Relaxed structures: I41/amd TiO2(101) on Cc Cu2GeS3(010)

4 cells of TiO2(101) on 2 of Cu2GeS3(010), with [010] along [101]; the film is strained by +1.9% and −1.7% in the plane and +0.1% along its normal. The learned potential PET-MAD placed the film on the substrate, for up to three pairs of terminations. DFT then relaxed up to 6 Å on each side of the interface, with the rest of the substrate held and the rest of the film rigid, and the same atoms of each slab alone.

The interface (32 Cu, 16 Ge, 96 O, 48 S and 48 Ti atoms), relaxed in r2SCAN+rVV10:
240
Lattice="-4.3048 6.0674 0 -8.4963 -6.0674 0 0 0 56" pbc="T T F"
S -10.55 -0.777 6.939
S -4.15 -0.777 6.939
S -8.415 -3.732 7.032
S -6.32 2.336 7.032
Ge -10.279 -2.809 7.62
Ge -8.184 3.259 7.62
Cu -12.375 0.239 7.726
Cu -5.974 0.239 7.726
Cu -9.631 -0.06 8.93
Cu -3.231 -0.06 8.93
Cu -7.413 -3.082 9.01
S -9.548 2.242 8.987
S -3.148 2.242 8.987
Cu -5.318 2.985 9.01
S -7.436 -0.78 9.08
S -5.34 5.287 9.08
S -8.486 -3.848 10.905
Cu -10.644 -3.025 10.89
Cu -4.243 -3.025 10.89
S -10.6 -0.742 10.889
S -4.199 -0.742 10.889
Ge -6.319 -0.128 10.859
S -6.39 2.219 10.905
Ge -4.224 5.94 10.859
Ge -7.357 -3.15 12.811
S -7.449 -0.81 12.756
Cu -9.601 -0.001 12.785
Cu -3.2 -0.001 12.785
S -9.55 2.277 12.778
S -3.15 2.277 12.778
Ge -5.261 2.917 12.811
S -5.353 5.258 12.756
S -8.473 -3.805 14.597
Cu -12.768 -0.002 14.605
Cu -6.367 -0.002 14.605
S -6.377 2.263 14.597
Cu -10.616 -3.036 14.651
S -10.626 -0.771 14.659
S -4.225 -0.771 14.659
Cu -8.52 3.032 14.651
Ge -9.51 -0.117 16.445
Ge -3.109 -0.117 16.445
Cu -7.448 -3.034 16.471
S -7.398 -0.757 16.478
S -9.601 2.224 16.5
S -3.2 2.224 16.5
Cu -5.352 3.033 16.471
S -5.302 5.311 16.478
S -10.649 -0.81 18.341
S -4.248 -0.81 18.341
S -8.446 -3.791 18.363
Ge -10.557 -3.15 18.396
Cu -6.4 -0.001 18.37
Cu 0 -0.001 18.37
S -6.35 2.277 18.363
Ge -8.462 2.917 18.396
Cu -7.415 -3.036 20.236
S -7.425 -0.771 20.244
Cu -9.568 -0.002 20.19
Cu -3.167 -0.002 20.19
S -9.578 2.263 20.182
S -3.177 2.263 20.182
Cu -5.32 3.032 20.236
S -5.329 5.297 20.244
Ge -12.71 -0.117 22.03
Ge -6.309 -0.117 22.03
S -8.496 -3.843 22.085
Cu -4.248 -3.034 22.056
S -10.598 -0.757 22.063
S -4.197 -0.757 22.063
S -6.401 2.224 22.085
Cu -2.152 3.033 22.056
S -7.432 -0.834 23.95
S -9.54 2.239 23.913
S -5.378 5.276 23.911
Ge -7.343 -3.172 23.984
Cu -9.575 -0.026 23.962
Cu -3.204 0.037 23.953
S -3.155 2.309 23.957
Ge -5.27 2.927 23.985
S -8.528 -3.788 25.744
Cu -12.748 0.01 25.726
S -4.178 -0.786 25.839
S -10.621 -0.738 25.849
Cu -6.359 -0.052 25.824
S -6.388 2.219 25.75
Cu -8.499 3.033 25.751
Cu -2.175 3.048 25.862
Cu -7.668 -2.582 27.453
Cu -4.965 2.625 27.458
S -5.025 4.92 27.542
S -5.526 -3.383 27.57
Ge -2.853 -0.402 27.57
Ge -9.831 0.42 27.567
S -7.703 -0.3 27.673
S -2.825 1.837 27.692
O -3.499 -1.178 29.106
O -10.771 0.055 29.105
O -8.71 -2.938 29.21
O -5.641 1.753 29.211
Ti -4.859 -2.44 29.92
Ti -6.929 0.645 29.934
Ti -1.677 2.261 29.929
Ti -3.901 5.241 29.926
O -6.244 -1.166 30.035
O -1.042 0.465 30.024
O -8.416 1.836 30.03
O -3.158 3.511 30.036
O -6.356 -3.52 30.644
O -5.417 4.178 30.634
O -8.548 -0.511 30.717
O -3.299 1.114 30.724
Ti -7.831 -2.264 30.769
Ti -2.554 -0.607 30.832
Ti -9.922 0.764 30.832
Ti -4.716 2.37 30.767
O -3.96 -1.828 31.484
O -11.535 -0.178 31.483
O -9.375 -3.253 31.56
O -6.15 1.223 31.559
O -7.551 -2.087 32.719
O -2.279 -0.499 32.71
O -9.73 0.979 32.711
O -4.461 2.579 32.718
Ti -9.073 -3.083 33.451
Ti -3.752 -1.594 33.451
Ti -11.243 -0.057 33.455
Ti -5.891 1.455 33.452
O -8.347 -4.849 33.604
O -10.5 -1.804 33.592
O -5.156 -0.315 33.592
O -7.32 2.723 33.604
O -5.281 -2.682 34.147
O -7.445 0.349 34.145
O -2.132 1.878 34.143
O -4.274 4.923 34.149
Ti -6.707 -1.399 34.31
Ti -1.383 0.118 34.31
Ti -8.86 1.634 34.31
Ti -3.535 3.151 34.31
O -8.204 -2.458 35.045
O -2.879 -0.941 35.045
O -10.356 0.576 35.045
O -5.032 2.093 35.045
O -6.431 -1.213 36.221
O -1.107 0.304 36.221
O -8.584 1.821 36.221
O -3.259 3.337 36.221
Ti -7.923 -2.27 36.954
Ti -2.598 -0.754 36.954
Ti -10.075 0.763 36.954
Ti -4.75 2.28 36.954
O -7.183 -4.027 37.12
O -9.335 -0.994 37.12
O -4.011 0.523 37.12
O -6.163 3.557 37.12
O -9.463 -3.366 37.67
O -4.139 -1.849 37.67
O -11.616 -0.333 37.67
O -6.291 1.184 37.67
Ti -8.719 -5.121 37.832
Ti -10.871 -2.087 37.832
Ti -5.547 -0.57 37.832
Ti -7.699 2.463 37.832
O -7.043 -1.629 38.567
O -1.718 -0.112 38.567
O -9.195 1.405 38.567
O -3.871 2.922 38.567
O -8.443 -4.935 39.743
O -10.595 -1.901 39.743
O -5.271 -0.384 39.743
O -7.423 2.649 39.743
Ti -6.762 -1.442 40.476
Ti -1.438 0.075 40.476
Ti -8.914 1.592 40.476
Ti -3.59 3.109 40.476
O -6.022 -3.199 40.642
O -8.174 -0.165 40.642
O -2.85 1.352 40.642
O -5.002 4.386 40.642
O -8.302 -2.537 41.193
O -2.978 -1.021 41.193
O -10.455 0.496 41.193
O -5.13 2.013 41.193
Ti -7.558 -4.292 41.355
Ti -9.71 -1.258 41.355
Ti -4.386 0.258 41.355
Ti -6.539 3.292 41.355
O -5.882 -0.8 42.09
O -0.558 0.717 42.09
O -8.035 2.234 42.09
O -2.71 3.751 42.09
O -7.282 -4.106 43.266
O -9.434 -1.072 43.266
O -4.11 0.445 43.266
O -6.262 3.478 43.266
Ti -8.773 -5.163 43.999
Ti -10.926 -2.13 43.999
Ti -5.601 -0.613 43.999
Ti -7.754 2.421 43.999
O -4.861 -2.37 44.165
O -7.014 0.664 44.165
O -1.689 2.181 44.165
O -3.842 5.214 44.165
O -7.149 -1.716 44.67
O -1.825 -0.199 44.67
O -9.302 1.318 44.67
O -3.977 2.834 44.67
Ti -6.428 -3.484 44.819
Ti -8.581 -0.45 44.819
Ti -3.256 1.067 44.819
Ti -5.409 4.1 44.819
O -7.857 -4.509 45.617
O -10.009 -1.475 45.617
O -4.685 0.042 45.617
O -6.837 3.075 45.617
O -6.042 -3.208 46.72
O -8.194 -0.174 46.72
O -2.87 1.343 46.72
O -5.022 4.376 46.72
Ti -7.548 -4.29 47.657
O -8.979 -3.025 47.672
O -3.654 -1.508 47.672
Ti -9.7 -1.256 47.657
O -11.131 0.009 47.672
Ti -4.376 0.261 47.657
O -5.807 1.525 47.672
Ti -6.528 3.295 47.657
Ti -5.269 -2.658 48.228
Ti -7.421 0.376 48.228
Ti -2.097 1.893 48.228
Ti -4.249 4.926 48.228
O -5.904 -0.826 48.472
O -0.58 0.69 48.472
O -8.056 2.207 48.472
O -2.732 3.724 48.472
O -6.582 -3.601 49.074
O -8.734 -0.568 49.074
O -3.409 0.949 49.074
O -5.562 3.983 49.074

The strained slab of I41/amd TiO2(101) alone (96 O and 48 Ti atoms), relaxed in r2SCAN+rVV10:
144
Lattice="-4.3048 6.0674 0 -8.4963 -6.0674 0 0 0 33.6" pbc="T T F"
O -8.878 -2.949 6.877
O -3.553 -1.432 6.877
O -11.03 0.085 6.877
O -5.706 1.602 6.878
O -6.39 -1.174 7.493
O -1.065 0.343 7.493
O -8.542 1.86 7.494
O -3.218 3.376 7.494
Ti -4.862 -2.369 7.713
Ti -7.014 0.664 7.713
Ti -1.69 2.181 7.713
Ti -3.842 5.215 7.713
O -6.485 -3.524 8.275
Ti -7.908 -2.255 8.3
Ti -2.583 -0.738 8.3
O -8.638 -0.491 8.275
Ti -10.06 0.779 8.3
O -3.313 1.026 8.275
Ti -4.735 2.296 8.301
O -5.465 4.06 8.275
O -9.425 -3.341 9.23
O -4.101 -1.823 9.23
O -11.578 -0.307 9.23
O -6.253 1.209 9.23
O -7.604 -2.04 10.334
O -2.28 -0.523 10.334
O -9.757 0.994 10.334
O -4.433 2.511 10.334
Ti -9.027 -3.057 11.132
Ti -3.703 -1.54 11.132
Ti -11.179 -0.023 11.132
Ti -5.855 1.494 11.132
O -8.316 -4.834 11.277
O -10.469 -1.8 11.277
O -5.144 -0.283 11.277
O -7.297 2.751 11.277
O -5.284 -2.667 11.807
O -7.437 0.367 11.807
O -2.112 1.884 11.807
O -4.265 4.918 11.807
Ti -6.682 -1.379 11.955
Ti -1.357 0.138 11.955
Ti -8.834 1.654 11.955
Ti -3.51 3.171 11.955
O -8.178 -2.438 12.69
O -2.853 -0.921 12.69
O -10.33 0.596 12.69
O -5.006 2.113 12.69
O -6.406 -1.193 13.866
O -1.081 0.324 13.866
O -8.558 1.841 13.866
O -3.234 3.357 13.866
Ti -7.897 -2.25 14.599
Ti -2.572 -0.734 14.599
Ti -10.049 0.783 14.599
Ti -4.725 2.3 14.599
O -7.157 -4.007 14.765
O -9.309 -0.974 14.765
O -3.985 0.543 14.765
O -6.137 3.577 14.765
O -9.437 -3.346 15.315
O -4.113 -1.829 15.315
O -11.59 -0.313 15.315
O -6.266 1.204 15.315
Ti -8.693 -5.101 15.477
Ti -10.846 -2.067 15.477
Ti -5.521 -0.55 15.477
Ti -7.674 2.483 15.477
O -7.017 -1.609 16.212
O -1.693 -0.092 16.212
O -9.17 1.425 16.212
O -3.845 2.942 16.212
O -8.417 -4.915 17.388
O -10.569 -1.881 17.388
O -5.245 -0.364 17.388
O -7.397 2.669 17.388
Ti -6.736 -1.422 18.121
Ti -1.412 0.095 18.121
Ti -8.889 1.612 18.121
Ti -3.564 3.129 18.121
O -5.996 -3.179 18.287
O -8.149 -0.145 18.287
O -2.824 1.372 18.287
O -4.977 4.406 18.287
O -8.277 -2.517 18.837
O -2.952 -1.001 18.837
O -10.429 0.516 18.837
O -5.105 2.033 18.837
Ti -7.532 -4.272 19
Ti -9.685 -1.238 19
Ti -4.361 0.278 19
Ti -6.513 3.312 19
O -5.857 -0.78 19.735
O -0.532 0.737 19.735
O -8.009 2.254 19.735
O -2.685 3.771 19.735
O -7.256 -4.086 20.911
O -9.409 -1.052 20.911
O -4.084 0.465 20.911
O -6.237 3.498 20.911
Ti -8.748 -5.143 21.644
Ti -10.9 -2.11 21.644
Ti -5.576 -0.593 21.644
Ti -7.728 2.441 21.644
O -4.836 -2.35 21.81
O -6.988 0.684 21.81
O -1.664 2.201 21.81
O -3.816 5.234 21.81
O -7.124 -1.696 22.315
O -1.799 -0.179 22.315
O -9.276 1.338 22.315
O -3.952 2.854 22.315
Ti -6.403 -3.464 22.463
Ti -8.555 -0.43 22.463
Ti -3.231 1.087 22.463
Ti -5.383 4.12 22.463
O -7.831 -4.489 23.262
O -9.984 -1.455 23.262
O -4.659 0.062 23.262
O -6.812 3.095 23.262
O -6.016 -3.188 24.365
O -8.169 -0.154 24.365
O -2.844 1.363 24.365
O -4.997 4.396 24.365
Ti -7.522 -4.27 25.302
O -8.953 -3.005 25.317
O -3.628 -1.488 25.317
Ti -9.675 -1.236 25.302
O -11.105 0.029 25.317
Ti -4.35 0.281 25.302
O -5.781 1.545 25.317
Ti -6.503 3.315 25.302
Ti -5.243 -2.638 25.873
Ti -7.396 0.396 25.873
Ti -2.071 1.913 25.873
Ti -4.224 4.947 25.873
O -5.878 -0.806 26.116
O -0.554 0.71 26.116
O -8.031 2.227 26.116
O -2.706 3.744 26.116
O -6.556 -3.581 26.719
O -8.708 -0.548 26.719
O -3.384 0.969 26.719
O -5.536 4.003 26.719
